Relaxed surfaces of RbBa7Sc4Nb4O24 (Cm)

Miller indices refer to the conventional cell with roughly a = 11.7 Å, b = 11.7 Å, c = 16.5 Å, beta = 90.0°. A slab's termination, or an adsorbate's site, needn't be the most stable one. Unless it was free, the lattice is the bulk crystal's, which may come from another functional.

A (001) slab (14 Ba, 8 Nb, 48 O, 2 Rb and 8 Sc atoms), relaxed in r2SCAN with the first 40 atoms held:
80
Lattice="8.2522 0 0 0.0578 8.252 0 0 0 30.4901" pbc="T T F"
O 6.159 2.099 12.12
O 2.142 6.145 12.12
Ba 4.15 4.121 12.238
Ba 8.27 4.122 12.23
Ba 4.18 8.241 12.23
Rb 8.298 8.24 12.219
O 2.1 2.085 12.268
O 6.194 6.151 12.252
Nb 6.239 6.195 14.247
O 2.096 0.057 14.301
Nb 2.056 2.042 14.254
O 0.072 2.096 14.301
O 4.081 2.061 14.263
Sc 6.197 2.054 14.263
O 2.09 4.066 14.263
O 6.204 4.174 14.266
O 8.222 6.141 14.292
Sc 2.097 6.182 14.263
O 4.217 6.175 14.266
O 6.199 8.179 14.292
O 2.076 2.061 16.266
Ba 4.15 4.121 16.295
Ba 8.27 4.123 16.301
O 6.232 6.189 16.273
Ba 4.18 8.241 16.301
Ba 8.297 8.239 16.298
O 6.183 2.062 16.386
O 2.105 6.168 16.386
Sc 2.056 2.042 18.336
O 8.186 2.087 18.346
O 2.144 8.171 18.346
O 6.147 0.07 18.383
O 4.178 2.045 18.38
Nb 6.209 2.042 18.372
O 6.201 4.071 18.377
O 2.074 4.164 18.38
O 0.113 6.146 18.383
Nb 2.085 6.194 18.372
O 4.114 6.172 18.377
Sc 6.226 6.182 18.368
O 2.062 2.047 8.038
O 6.241 6.197 8.032
O 6.178 2.072 8.132
O 2.115 6.163 8.132
Ba 4.145 4.116 8.212
Ba 8.275 4.118 8.196
Ba 4.176 8.246 8.196
Ba 8.302 8.244 8.223
Sc 2.067 2.052 10.031
Sc 6.228 6.185 10.022
O 6.141 0.065 10.088
O 4.185 2.069 10.119
Nb 6.201 2.051 10.092
O 8.188 2.097 10.087
O 6.198 4.067 10.111
O 2.098 4.171 10.119
O 0.108 6.14 10.088
Nb 2.094 6.187 10.092
O 4.11 6.169 10.111
O 2.154 8.173 10.087
Ba 4.045 0.041 20.325
Ba 0.07 4.045 20.325
Rb 0.028 0.028 20.381
Ba 4.101 4.073 20.393
O 2.052 2.038 20.511
O 6.166 2.171 20.518
O 2.214 6.151 20.518
O 6.196 6.152 20.584
Nb 2.013 1.998 22.373
Sc 6.089 1.966 22.445
Sc 2.008 6.075 22.445
Nb 6.413 6.369 22.381
O 4.053 2.076 22.476
O 2.104 4.039 22.476
O 2.143 0.051 22.577
O 0.066 2.143 22.577
O 8.23 6.049 22.619
O 6.106 8.187 22.619
O 5.675 4.573 22.972
O 4.612 5.643 22.972
